Relaxed structures from a DFT study of gaseous Si(NCO); name: (isocyanato)silicon

They can include metastable forms and fragments. An ion may have rearranged or come apart. Learned potentials proposed many of the starting structures.

The neutral form of Si(NCO) (1 C, 1 N, 1 O and 1 Si atoms, doublet), relaxed in ωB97X-D3(BJ):
4
pbc="F F F"
Si 0.749 0.571 1.959
O -0.652 -0.5 -1.716
C -0.254 -0.193 -0.664
N 0.157 0.123 0.42

The cation of Si(NCO) (1 C, 1 N, 1 O and 1 Si atoms, charge +1, singlet), relaxed in ωB97X-D3(BJ):
4
pbc="F F F"
Si 0.679 0.521 1.933
O -0.602 -0.461 -1.713
C -0.237 -0.182 -0.675
N 0.16 0.122 0.455

The anion of Si(NCO) (1 C, 1 N, 1 O and 1 Si atoms, charge -1, triplet), relaxed in ωB97X-D3(BJ):
4
pbc="F F F"
Si 0.789 0.561 2.037
O -0.677 -0.488 -1.756
C -0.261 -0.186 -0.675
N 0.149 0.113 0.394
